Relaxed structures from a DFT study of interstitial H at the coincidence interface of NiAl(110) with bcc Ta(110)

They can include metastable forms and reference structures, such as a clean host or a free molecule. Learned potentials proposed many of the starting structures, and made any amorphous part.

A periodic cell (Al48HNi48Ta36), relaxed in r2SCAN with the first 21 atoms held:
133
Lattice="8.5906 0 0 2.8635 8.0993 0 1.9081 0.719 25.8135" pbc="T T T"
Ta 4.364 1.773 21.035
Ta 7.228 1.773 21.035
Ta 10.091 1.773 21.035
Ta 4.667 7.039 21.037
Ta 7.531 7.039 21.037
Ta 10.395 7.039 21.037
Ta 3.089 4.404 21.104
Ta 5.953 4.404 21.104
Ta 8.816 4.404 21.104
Ni 4.522 8.462 23.332
Ni 7.386 8.462 23.332
Ni 10.249 8.462 23.332
Al 3.049 2.422 23.39
Al 5.913 2.422 23.39
Al 8.776 2.422 23.39
Ni 4.52 4.415 23.36
Ni 7.384 4.415 23.36
Ni 10.247 4.415 23.36
Al 5.99 6.406 23.39
Al 8.854 6.406 23.39
Al 11.718 6.406 23.39
Al 1.178 1.679 1.612
Al 4.041 1.679 1.613
Al 6.905 1.679 1.613
Ni 2.612 3.704 1.613
Ni 5.476 3.704 1.612
Ni 8.339 3.704 1.613
Al 4.047 5.729 1.61
Al 6.911 5.729 1.61
Al 9.774 5.729 1.61
Ni 5.476 7.753 1.603
Ni 8.34 7.753 1.603
Ni 11.203 7.754 1.603
Ni 2.612 1.681 3.641
Ni 5.476 1.681 3.642
Ni 8.339 1.681 3.641
Al 4.044 3.71 3.635
Al 6.908 3.71 3.635
Al 9.771 3.71 3.634
Ni 2.613 5.738 3.633
Ni 5.476 5.738 3.633
Ni 8.34 5.738 3.633
Al 4.044 7.759 3.629
Al 6.908 7.759 3.629
Al 9.772 7.759 3.629
Al 1.181 1.691 5.663
Al 4.043 1.69 5.663
Al 6.909 1.691 5.663
Ni 2.611 3.712 5.659
Ni 5.476 3.711 5.658
Ni 8.341 3.712 5.659
Al 4.044 5.739 5.658
Al 6.908 5.74 5.658
Al 9.772 5.74 5.658
Ni 5.475 7.768 5.651
Ni 8.34 7.769 5.651
Ni 11.204 7.769 5.651
Ni 2.61 1.695 7.69
Ni 5.476 1.696 7.686
Ni 8.342 1.697 7.69
Al 4.041 3.721 7.681
Al 6.906 3.721 7.68
Al 9.768 3.72 7.684
Ni 2.613 5.745 7.682
Ni 5.476 5.744 7.68
Ni 8.34 5.746 7.68
Al 4.047 7.77 7.683
Al 6.909 7.77 7.679
Al 9.775 7.77 7.679
Al 4.049 1.699 9.717
Al 6.901 1.699 9.717
Al 9.771 1.699 9.73
Ni 2.606 3.701 9.707
Ni 5.467 3.706 9.7
Ni 8.328 3.699 9.709
Al 6.908 5.75 9.703
Al 9.773 5.746 9.705
Al 4.043 5.754 9.705
Ni 5.489 7.799 9.709
Ni 8.349 7.793 9.701
Ni 11.21 7.798 9.708
Al 9.734 3.747 11.72
Al 4.016 3.77 11.711
Al 6.866 3.766 11.715
Ni 8.344 5.741 11.745
Ni 5.473 5.76 11.745
Al 6.952 7.739 11.719
Al 9.8 7.735 11.714
Al 4.085 7.759 11.723
Ni 2.644 1.712 11.76
Ni 5.473 1.705 11.779
Ni 8.304 1.697 11.761
Ni 11.204 5.751 11.755
Ta 4.048 5.774 14.001
Ta 6.907 5.766 13.999
Ta 9.765 5.76 14.001
Ta 5.335 3.139 14.063
Ta 8.164 3.125 14.061
Ta 2.507 3.165 14.057
Ta 5.663 8.405 14.065
Ta 8.491 8.394 14.067
Ta 11.319 8.366 14.06
H 9.784 1.706 14.456
Ta 4.07 1.704 16.384
Ta 6.927 1.707 16.383
Ta 9.794 1.707 16.445
Ta 3.129 4.428 16.418
Ta 5.991 4.428 16.414
Ta 8.854 4.421 16.415
Ta 4.955 7.102 16.425
Ta 7.817 7.094 16.422
Ta 10.681 7.094 16.426
Ta 5.048 3.07 18.692
Ta 7.915 3.071 18.696
Ta 10.779 3.073 18.705
Ta 4.013 5.739 18.701
Ta 6.875 5.74 18.703
Ta 9.739 5.743 18.701
Ta 5.935 8.461 18.742
Ta 8.799 8.46 18.738
Ta 11.662 8.457 18.752
Ni 4.511 2.371 25.402
Ni 7.374 2.371 25.402
Ni 10.237 2.371 25.402
Al 5.952 4.418 25.403
Al 8.816 4.418 25.403
Al 11.679 4.418 25.402
Ni 4.53 6.466 25.4
Ni 7.394 6.466 25.4
Ni 10.257 6.466 25.4
Al 5.953 8.469 25.381
Al 8.816 8.469 25.382
Al 11.68 8.469 25.382

A periodic cell (Al48HNi48Ta36), relaxed in r2SCAN with the first 21 atoms held:
133
Lattice="8.5906 0 0 2.8635 8.0993 0 1.9081 0.719 25.8135" pbc="T T T"
Ta 4.364 1.773 21.035
Ta 7.228 1.773 21.035
Ta 10.091 1.773 21.035
Ta 4.667 7.039 21.037
Ta 7.531 7.039 21.037
Ta 10.395 7.039 21.037
Ta 3.089 4.404 21.104
Ta 5.953 4.404 21.104
Ta 8.816 4.404 21.104
Ni 4.522 8.462 23.332
Ni 7.386 8.462 23.332
Ni 10.249 8.462 23.332
Al 3.049 2.422 23.39
Al 5.913 2.422 23.39
Al 8.776 2.422 23.39
Ni 4.52 4.415 23.36
Ni 7.384 4.415 23.36
Ni 10.247 4.415 23.36
Al 5.99 6.406 23.39
Al 8.854 6.406 23.39
Al 11.718 6.406 23.39
Al 1.18 1.683 1.612
Al 4.043 1.683 1.612
Al 6.907 1.683 1.612
Ni 2.614 3.708 1.611
Ni 5.478 3.708 1.612
Ni 8.342 3.708 1.612
Al 4.049 5.732 1.609
Al 6.913 5.732 1.609
Al 9.776 5.732 1.609
Ni 5.478 7.757 1.602
Ni 8.341 7.757 1.602
Ni 11.205 7.757 1.602
Ni 2.615 1.686 3.641
Ni 5.479 1.686 3.64
Ni 8.343 1.686 3.64
Al 4.047 3.715 3.633
Al 6.911 3.714 3.634
Al 9.775 3.715 3.634
Ni 2.616 5.743 3.632
Ni 5.48 5.742 3.632
Ni 8.343 5.742 3.632
Al 4.048 7.764 3.628
Al 6.911 7.764 3.628
Al 9.775 7.764 3.628
Ni 5.481 7.774 5.65
Ni 8.344 7.775 5.649
Ni 11.208 7.774 5.65
Al 1.185 1.697 5.662
Al 4.048 1.697 5.662
Al 6.912 1.697 5.661
Ni 2.617 3.717 5.658
Ni 5.48 3.718 5.657
Ni 8.344 3.717 5.658
Al 4.049 5.746 5.656
Al 6.913 5.746 5.656
Al 9.775 5.746 5.657
Ni 2.619 1.705 7.688
Ni 5.482 1.706 7.687
Ni 8.344 1.704 7.686
Al 4.047 3.73 7.681
Al 6.909 3.73 7.681
Al 9.774 3.73 7.681
Ni 2.618 5.755 7.678
Ni 5.482 5.757 7.677
Ni 8.345 5.755 7.68
Al 4.053 7.78 7.677
Al 6.917 7.779 7.678
Al 9.779 7.779 7.678
Al 4.052 1.71 9.723
Al 6.915 1.71 9.721
Al 9.776 1.712 9.719
Ni 2.61 3.713 9.705
Ni 5.472 3.712 9.706
Ni 8.333 3.714 9.704
Al 4.051 5.761 9.7
Al 6.915 5.762 9.702
Al 9.777 5.761 9.702
Ni 5.493 7.81 9.7
Ni 8.357 7.808 9.704
Ni 11.22 7.81 9.699
Al 4.009 3.77 11.72
Al 6.872 3.777 11.715
Al 9.734 3.778 11.71
Ni 5.481 5.771 11.739
Ni 11.216 5.766 11.738
Al 4.092 7.763 11.713
Al 6.955 7.758 11.715
Al 9.827 7.757 11.715
Ni 2.615 1.711 11.766
Ni 5.489 1.704 11.771
Ni 8.348 1.721 11.769
Ni 8.348 5.771 11.753
Ta 5.347 3.06 14.047
Ta 4.053 5.837 13.984
Ta 6.904 5.763 14.005
Ta 9.777 5.764 13.999
Ta 2.417 3.083 14.053
Ta 8.181 3.137 14.066
Ta 5.657 8.397 14.075
Ta 8.517 8.358 14.075
Ta 11.38 8.422 14.068
H 3.887 4.088 14.742
Ta 4.066 1.687 16.397
Ta 6.927 1.704 16.381
Ta 9.79 1.703 16.383
Ta 5.993 4.425 16.422
Ta 8.844 4.427 16.419
Ta 4.952 7.099 16.428
Ta 7.814 7.094 16.429
Ta 10.677 7.103 16.421
Ta 3.095 4.436 16.465
Ta 5.039 3.074 18.695
Ta 7.903 3.073 18.695
Ta 10.764 3.068 18.708
Ta 4.007 5.747 18.711
Ta 6.872 5.744 18.706
Ta 9.737 5.74 18.706
Ta 5.934 8.459 18.743
Ta 8.797 8.462 18.74
Ta 11.659 8.463 18.74
Ni 4.512 2.372 25.401
Ni 7.375 2.372 25.401
Ni 10.239 2.372 25.402
Al 5.953 4.419 25.402
Al 8.817 4.419 25.402
Al 11.68 4.419 25.402
Ni 4.532 6.467 25.4
Ni 7.395 6.467 25.399
Ni 10.259 6.467 25.399
Al 5.954 8.47 25.381
Al 8.818 8.47 25.381
Al 11.681 8.47 25.381

A periodic cell (Al48HNi48Ta36), relaxed in r2SCAN with the first 21 atoms held:
133
Lattice="8.5906 0 0 2.8635 8.0993 0 1.9081 0.719 25.8135" pbc="T T T"
Ta 4.364 1.773 21.035
Ta 7.228 1.773 21.035
Ta 10.091 1.773 21.035
Ta 4.667 7.039 21.037
Ta 7.531 7.039 21.037
Ta 10.395 7.039 21.037
Ta 3.089 4.404 21.104
Ta 5.953 4.404 21.104
Ta 8.816 4.404 21.104
Ni 4.522 8.462 23.332
Ni 7.386 8.462 23.332
Ni 10.249 8.462 23.332
Al 3.049 2.422 23.39
Al 5.913 2.422 23.39
Al 8.776 2.422 23.39
Ni 4.52 4.415 23.36
Ni 7.384 4.415 23.36
Ni 10.247 4.415 23.36
Al 5.99 6.406 23.39
Al 8.854 6.406 23.39
Al 11.718 6.406 23.39
Al 1.177 1.669 1.612
Al 4.04 1.669 1.612
Al 6.904 1.669 1.612
Ni 2.611 3.693 1.611
Ni 5.475 3.693 1.612
Ni 8.338 3.693 1.611
Al 4.046 5.719 1.609
Al 6.909 5.719 1.609
Al 9.773 5.719 1.609
Ni 5.475 7.743 1.603
Ni 8.338 7.743 1.603
Ni 11.202 7.743 1.603
Ni 2.61 1.666 3.641
Ni 5.474 1.666 3.641
Ni 8.337 1.665 3.641
Al 4.042 3.694 3.633
Al 6.906 3.694 3.633
Al 9.769 3.694 3.633
Ni 2.611 5.723 3.633
Ni 5.475 5.722 3.631
Ni 8.338 5.722 3.631
Al 4.043 7.743 3.629
Al 6.906 7.744 3.629
Al 9.769 7.744 3.629
Al 1.178 1.67 5.663
Al 4.042 1.671 5.662
Al 6.905 1.67 5.662
Ni 2.61 3.692 5.656
Ni 5.474 3.693 5.656
Ni 8.336 3.691 5.657
Al 4.042 5.721 5.655
Al 6.906 5.721 5.656
Al 9.768 5.72 5.656
Ni 5.475 7.75 5.652
Ni 8.337 7.75 5.652
Ni 11.201 7.749 5.652
Ni 2.611 1.671 7.689
Ni 5.473 1.671 7.689
Ni 8.336 1.668 7.688
Al 4.039 3.694 7.678
Al 6.901 3.694 7.678
Al 9.765 3.693 7.678
Ni 2.61 5.716 7.675
Ni 5.473 5.719 7.676
Ni 8.337 5.718 7.679
Al 4.045 7.744 7.681
Al 6.909 7.744 7.682
Al 9.771 7.743 7.681
Al 4.038 1.666 9.726
Al 6.903 1.667 9.723
Al 9.766 1.667 9.722
Ni 2.598 3.667 9.696
Ni 5.46 3.668 9.7
Ni 8.324 3.67 9.698
Al 4.041 5.718 9.699
Al 6.904 5.719 9.699
Al 9.77 5.72 9.7
Ni 5.484 7.765 9.707
Ni 8.35 7.766 9.712
Ni 11.211 7.766 9.707
Al 3.994 3.723 11.71
Al 6.856 3.729 11.709
Al 9.724 3.73 11.707
Ni 5.471 5.71 11.741
Ni 8.338 5.714 11.741
Ni 11.199 5.705 11.731
Al 4.09 7.705 11.72
Al 6.952 7.711 11.724
Al 9.826 7.714 11.729
Ni 2.595 1.673 11.778
Ni 5.468 1.673 11.771
Ni 8.334 1.693 11.776
Ta 4.089 5.719 13.985
Ta 9.73 5.722 13.977
Ta 6.901 5.757 14.002
Ta 2.433 3.121 14.071
Ta 5.3 3.11 14.065
Ta 8.16 3.169 14.075
Ta 5.669 8.407 14.076
Ta 8.533 8.403 14.073
Ta 11.428 8.487 14.052
H 11.195 6.72 14.666
Ta 4.062 1.706 16.381
Ta 6.925 1.712 16.384
Ta 9.792 1.717 16.386
Ta 3.123 4.419 16.419
Ta 5.984 4.423 16.414
Ta 8.848 4.429 16.426
Ta 4.965 7.105 16.427
Ta 7.817 7.104 16.425
Ta 10.667 7.117 16.479
Ta 5.043 3.075 18.694
Ta 7.907 3.075 18.694
Ta 10.77 3.071 18.695
Ta 4.008 5.743 18.7
Ta 6.871 5.743 18.702
Ta 9.732 5.74 18.713
Ta 5.939 8.464 18.741
Ta 8.803 8.463 18.744
Ta 11.667 8.468 18.753
Ni 4.51 2.366 25.401
Ni 7.373 2.366 25.402
Ni 10.237 2.366 25.402
Al 5.952 4.413 25.402
Al 8.815 4.413 25.402
Al 11.678 4.413 25.402
Ni 4.53 6.461 25.4
Ni 7.393 6.462 25.399
Ni 10.257 6.462 25.399
Al 5.952 8.464 25.381
Al 8.816 8.464 25.382
Al 11.679 8.464 25.382

A periodic cell (Al48HNi48Ta36), relaxed in r2SCAN with the first 21 atoms held:
133
Lattice="8.5906 0 0 2.8635 8.0993 0 1.9081 0.719 25.8135" pbc="T T T"
Ta 4.364 1.773 21.035
Ta 7.228 1.773 21.035
Ta 10.091 1.773 21.035
Ta 4.667 7.039 21.037
Ta 7.531 7.039 21.037
Ta 10.395 7.039 21.037
Ta 3.089 4.404 21.104
Ta 5.953 4.404 21.104
Ta 8.816 4.404 21.104
Ni 4.522 8.462 23.332
Ni 7.386 8.462 23.332
Ni 10.249 8.462 23.332
Al 3.049 2.422 23.39
Al 5.913 2.422 23.39
Al 8.776 2.422 23.39
Ni 4.52 4.415 23.36
Ni 7.384 4.415 23.36
Ni 10.247 4.415 23.36
Al 5.99 6.406 23.39
Al 8.854 6.406 23.39
Al 11.718 6.406 23.39
Al 1.178 1.688 1.612
Al 4.042 1.688 1.613
Al 6.906 1.688 1.613
Ni 2.612 3.713 1.612
Ni 5.476 3.713 1.612
Ni 8.34 3.713 1.612
Al 4.047 5.737 1.609
Al 6.911 5.737 1.609
Al 9.775 5.737 1.609
Ni 5.476 7.762 1.602
Ni 8.34 7.762 1.602
Ni 11.204 7.762 1.602
Ni 2.613 1.693 3.641
Ni 5.477 1.693 3.641
Ni 8.34 1.693 3.642
Al 4.045 3.722 3.635
Al 6.909 3.722 3.635
Al 9.772 3.722 3.635
Ni 2.614 5.75 3.632
Ni 5.477 5.75 3.631
Ni 8.34 5.751 3.631
Al 4.045 7.771 3.627
Al 6.908 7.771 3.627
Al 9.773 7.771 3.627
Ni 5.478 7.785 5.649
Ni 8.341 7.783 5.648
Ni 11.205 7.784 5.649
Al 1.182 1.707 5.663
Al 4.045 1.707 5.663
Al 6.909 1.706 5.663
Ni 2.614 3.727 5.659
Ni 5.477 3.726 5.66
Ni 8.34 3.726 5.66
Al 4.047 5.755 5.655
Al 6.909 5.755 5.656
Al 9.772 5.755 5.655
Ni 2.615 1.719 7.689
Ni 5.478 1.716 7.689
Ni 8.34 1.716 7.689
Al 4.043 3.742 7.684
Al 6.905 3.742 7.684
Al 9.77 3.742 7.683
Ni 2.614 5.769 7.674
Ni 5.477 5.768 7.678
Ni 8.341 5.767 7.676
Al 4.05 7.792 7.676
Al 6.913 7.791 7.676
Al 9.775 7.791 7.676
Al 4.046 1.726 9.724
Al 6.91 1.728 9.726
Al 9.773 1.726 9.722
Ni 2.603 3.727 9.708
Ni 5.464 3.728 9.712
Ni 8.33 3.728 9.707
Al 4.045 5.775 9.7
Al 6.91 5.775 9.699
Al 9.774 5.776 9.699
Ni 5.49 7.824 9.698
Ni 8.354 7.825 9.698
Ni 11.216 7.827 9.695
Al 3.991 3.788 11.727
Al 6.864 3.789 11.722
Al 9.727 3.795 11.718
Ni 5.478 5.784 11.741
Ni 8.344 5.787 11.741
Ni 11.206 5.792 11.73
Al 4.091 7.771 11.708
Al 6.96 7.772 11.711
Al 9.821 7.778 11.712
Ni 2.611 1.711 11.778
Ni 5.477 1.732 11.772
Ni 8.349 1.731 11.778
Ta 4.083 5.807 13.976
Ta 6.911 5.77 14.002
Ta 9.723 5.81 13.985
Ta 2.401 3.041 14.05
Ta 5.296 3.126 14.071
Ta 8.16 3.12 14.073
Ta 5.665 8.357 14.079
Ta 8.525 8.417 14.068
Ta 11.392 8.406 14.074
H 11.211 4.811 14.657
Ta 4.066 1.7 16.384
Ta 6.929 1.709 16.381
Ta 9.79 1.697 16.385
Ta 5.983 4.42 16.418
Ta 8.839 4.42 16.417
Ta 4.953 7.095 16.435
Ta 7.817 7.1 16.423
Ta 10.678 7.105 16.427
Ta 3.133 4.405 16.47
Ta 5.04 3.071 18.697
Ta 7.905 3.069 18.696
Ta 10.767 3.066 18.707
Ta 4.011 5.743 18.714
Ta 6.874 5.739 18.703
Ta 9.738 5.738 18.7
Ta 5.938 8.458 18.741
Ta 8.8 8.46 18.741
Ta 11.663 8.463 18.741
Ni 4.511 2.374 25.402
Ni 7.374 2.374 25.402
Ni 10.238 2.374 25.402
Al 5.952 4.421 25.402
Al 8.816 4.421 25.402
Al 11.68 4.421 25.402
Ni 4.531 6.469 25.399
Ni 7.394 6.469 25.399
Ni 10.258 6.469 25.399
Al 5.953 8.472 25.381
Al 8.817 8.472 25.381
Al 11.68 8.472 25.381

A periodic cell (Al48HNi48Ta36), relaxed in r2SCAN with the first 21 atoms held:
133
Lattice="8.5906 0 0 2.8635 8.0993 0 1.9081 0.719 25.8135" pbc="T T T"
Ta 4.364 1.773 21.035
Ta 7.228 1.773 21.035
Ta 10.091 1.773 21.035
Ta 4.667 7.039 21.037
Ta 7.531 7.039 21.037
Ta 10.395 7.039 21.037
Ta 3.089 4.404 21.104
Ta 5.953 4.404 21.104
Ta 8.816 4.404 21.104
Ni 4.522 8.462 23.332
Ni 7.386 8.462 23.332
Ni 10.249 8.462 23.332
Al 3.049 2.422 23.39
Al 5.913 2.422 23.39
Al 8.776 2.422 23.39
Ni 4.52 4.415 23.36
Ni 7.384 4.415 23.36
Ni 10.247 4.415 23.36
Al 5.99 6.406 23.39
Al 8.854 6.406 23.39
Al 11.718 6.406 23.39
Al 1.181 1.682 1.613
Al 4.044 1.681 1.613
Al 6.908 1.682 1.613
Ni 2.615 3.706 1.612
Ni 5.479 3.707 1.611
Ni 8.342 3.707 1.611
Al 4.049 5.731 1.609
Al 6.913 5.731 1.609
Al 9.777 5.731 1.61
Ni 5.478 7.755 1.604
Ni 8.342 7.756 1.604
Ni 11.206 7.756 1.603
Ni 2.616 1.685 3.643
Ni 5.481 1.684 3.642
Ni 8.343 1.685 3.643
Al 4.048 3.713 3.633
Al 6.912 3.713 3.633
Al 9.775 3.713 3.634
Ni 2.617 5.741 3.633
Ni 5.48 5.742 3.631
Ni 8.344 5.742 3.632
Al 4.048 7.762 3.63
Al 6.912 7.763 3.63
Al 9.776 7.762 3.63
Al 1.185 1.694 5.665
Al 4.051 1.694 5.664
Al 6.913 1.693 5.665
Ni 2.619 3.714 5.657
Ni 5.482 3.715 5.656
Ni 8.343 3.715 5.657
Al 4.051 5.744 5.656
Al 6.912 5.744 5.656
Al 9.777 5.742 5.657
Ni 5.481 7.773 5.652
Ni 8.346 7.77 5.652
Ni 11.21 7.77 5.653
Ni 2.623 1.704 7.69
Ni 5.483 1.697 7.693
Ni 8.344 1.7 7.694
Al 4.054 3.726 7.678
Al 6.908 3.726 7.68
Al 9.774 3.726 7.679
Ni 2.623 5.751 7.676
Ni 5.483 5.753 7.68
Ni 8.344 5.75 7.677
Al 4.055 7.777 7.682
Al 6.917 7.776 7.681
Al 9.782 7.774 7.68
Al 4.053 1.707 9.727
Al 6.915 1.709 9.727
Al 9.78 1.704 9.721
Ni 2.622 3.711 9.689
Ni 5.473 3.712 9.713
Ni 8.328 3.712 9.696
Al 4.055 5.761 9.706
Al 6.914 5.76 9.707
Al 9.78 5.761 9.695
Ni 5.497 7.808 9.707
Ni 8.358 7.806 9.705
Ni 11.22 7.808 9.709
Al 4 3.774 11.719
Al 6.88 3.774 11.726
Al 9.747 3.754 11.661
Ni 8.359 5.765 11.734
Ni 11.203 5.771 11.736
Al 4.097 7.753 11.718
Al 6.967 7.753 11.722
Al 9.817 7.758 11.723
Ni 2.622 1.702 11.781
Ni 5.485 1.723 11.775
Ni 8.348 1.71 11.779
Ni 5.484 5.762 11.762
H 9.604 4.013 13.529
Ta 4.039 5.765 14.008
Ta 6.926 5.754 14.011
Ta 9.776 5.852 14.028
Ta 2.479 3.051 14.09
Ta 5.291 3.131 14.076
Ta 8.092 3.058 14.115
Ta 5.661 8.348 14.081
Ta 8.522 8.437 14.083
Ta 11.391 8.391 14.077
Ta 4.053 1.7 16.386
Ta 6.911 1.703 16.402
Ta 9.781 1.703 16.382
Ta 3.113 4.424 16.414
Ta 5.982 4.42 16.42
Ta 8.835 4.433 16.434
Ta 4.948 7.089 16.431
Ta 7.812 7.098 16.424
Ta 10.677 7.104 16.434
Ta 5.038 3.074 18.697
Ta 7.903 3.074 18.701
Ta 10.766 3.073 18.694
Ta 4.007 5.74 18.705
Ta 6.871 5.739 18.706
Ta 9.735 5.74 18.704
Ta 5.932 8.457 18.741
Ta 8.794 8.46 18.746
Ta 11.662 8.463 18.743
Ni 4.512 2.371 25.402
Ni 7.375 2.371 25.402
Ni 10.239 2.371 25.402
Al 5.953 4.418 25.402
Al 8.817 4.418 25.402
Al 11.681 4.418 25.402
Ni 4.532 6.466 25.399
Ni 7.395 6.466 25.399
Ni 10.259 6.466 25.4
Al 5.954 8.469 25.381
Al 8.818 8.469 25.382
Al 11.681 8.469 25.382

A periodic cell (Al48HNi48Ta36), relaxed in r2SCAN with the first 21 atoms held:
133
Lattice="8.5906 0 0 2.8635 8.0993 0 1.9081 0.719 25.8135" pbc="T T T"
Ta 4.364 1.773 21.035
Ta 7.228 1.773 21.035
Ta 10.091 1.773 21.035
Ta 4.667 7.039 21.037
Ta 7.531 7.039 21.037
Ta 10.395 7.039 21.037
Ta 3.089 4.404 21.104
Ta 5.953 4.404 21.104
Ta 8.816 4.404 21.104
Ni 4.522 8.462 23.332
Ni 7.386 8.462 23.332
Ni 10.249 8.462 23.332
Al 3.049 2.422 23.39
Al 5.913 2.422 23.39
Al 8.776 2.422 23.39
Ni 4.52 4.415 23.36
Ni 7.384 4.415 23.36
Ni 10.247 4.415 23.36
Al 5.99 6.406 23.39
Al 8.854 6.406 23.39
Al 11.718 6.406 23.39
Al 1.174 1.676 1.612
Al 4.037 1.677 1.613
Al 6.901 1.676 1.613
Ni 2.608 3.701 1.614
Ni 5.472 3.701 1.613
Ni 8.335 3.701 1.613
Al 4.043 5.726 1.609
Al 6.907 5.726 1.609
Al 9.77 5.726 1.61
Ni 5.471 7.75 1.602
Ni 8.335 7.75 1.602
Ni 11.199 7.75 1.602
Ni 2.605 1.676 3.642
Ni 5.47 1.676 3.642
Ni 8.333 1.676 3.642
Al 4.038 3.704 3.635
Al 6.902 3.704 3.635
Al 9.764 3.705 3.635
Ni 2.606 5.732 3.632
Ni 5.47 5.732 3.631
Ni 8.333 5.733 3.633
Al 4.038 7.754 3.627
Al 6.902 7.754 3.627
Al 9.765 7.754 3.628
Ni 5.467 7.762 5.647
Ni 8.331 7.763 5.649
Ni 11.197 7.762 5.648
Al 1.172 1.685 5.665
Al 4.034 1.685 5.663
Al 6.901 1.684 5.665
Ni 2.604 3.707 5.659
Ni 5.468 3.704 5.659
Ni 8.331 3.707 5.66
Al 4.037 5.733 5.656
Al 6.898 5.733 5.656
Al 9.763 5.734 5.657
Ni 2.602 1.692 7.693
Ni 5.463 1.685 7.689
Ni 8.332 1.689 7.694
Al 4.032 3.712 7.682
Al 6.894 3.711 7.684
Al 9.758 3.713 7.682
Ni 2.606 5.737 7.677
Ni 5.466 5.735 7.68
Ni 8.326 5.737 7.675
Al 4.041 7.762 7.677
Al 6.895 7.761 7.675
Al 9.765 7.761 7.675
Al 4.03 1.688 9.727
Al 6.893 1.691 9.72
Al 9.759 1.687 9.727
Ni 2.59 3.69 9.706
Ni 5.451 3.688 9.706
Ni 8.318 3.688 9.71
Al 4.035 5.737 9.707
Al 6.894 5.736 9.705
Al 9.76 5.736 9.694
Ni 5.475 7.784 9.712
Ni 8.327 7.784 9.686
Ni 11.21 7.784 9.694
Al 9.723 3.744 11.72
Al 3.984 3.751 11.72
Al 6.851 3.75 11.715
Ni 8.336 5.729 11.735
Ni 11.18 5.734 11.734
Al 4.068 7.729 11.727
Al 6.95 7.729 11.72
Al 9.792 7.747 11.662
Ni 2.595 1.685 11.775
Ni 5.458 1.704 11.781
Ni 8.321 1.696 11.778
Ni 5.466 5.739 11.761
H 9.948 7.513 13.528
Ta 9.761 5.678 14.024
Ta 4.022 5.775 14.011
Ta 6.908 5.764 14.006
Ta 2.436 3.092 14.08
Ta 8.159 3.136 14.072
Ta 5.298 3.177 14.078
Ta 5.67 8.397 14.077
Ta 8.482 8.472 14.093
Ta 11.462 8.47 14.119
Ta 4.071 1.714 16.386
Ta 6.933 1.71 16.383
Ta 9.805 1.711 16.401
Ta 3.125 4.426 16.414
Ta 5.989 4.435 16.422
Ta 8.851 4.418 16.423
Ta 4.954 7.103 16.428
Ta 7.824 7.1 16.424
Ta 10.691 7.093 16.443
Ta 5.048 3.075 18.695
Ta 7.908 3.071 18.696
Ta 10.775 3.074 18.698
Ta 4.009 5.743 18.706
Ta 6.873 5.742 18.703
Ta 9.737 5.744 18.703
Ta 5.94 8.461 18.743
Ta 8.802 8.461 18.741
Ta 11.666 8.46 18.748
Ni 4.508 2.369 25.401
Ni 7.372 2.37 25.402
Ni 10.236 2.369 25.401
Al 5.95 4.417 25.403
Al 8.813 4.417 25.402
Al 11.677 4.417 25.403
Ni 4.528 6.465 25.4
Ni 7.392 6.465 25.4
Ni 10.256 6.465 25.4
Al 5.951 8.467 25.381
Al 8.814 8.467 25.381
Al 11.678 8.467 25.381
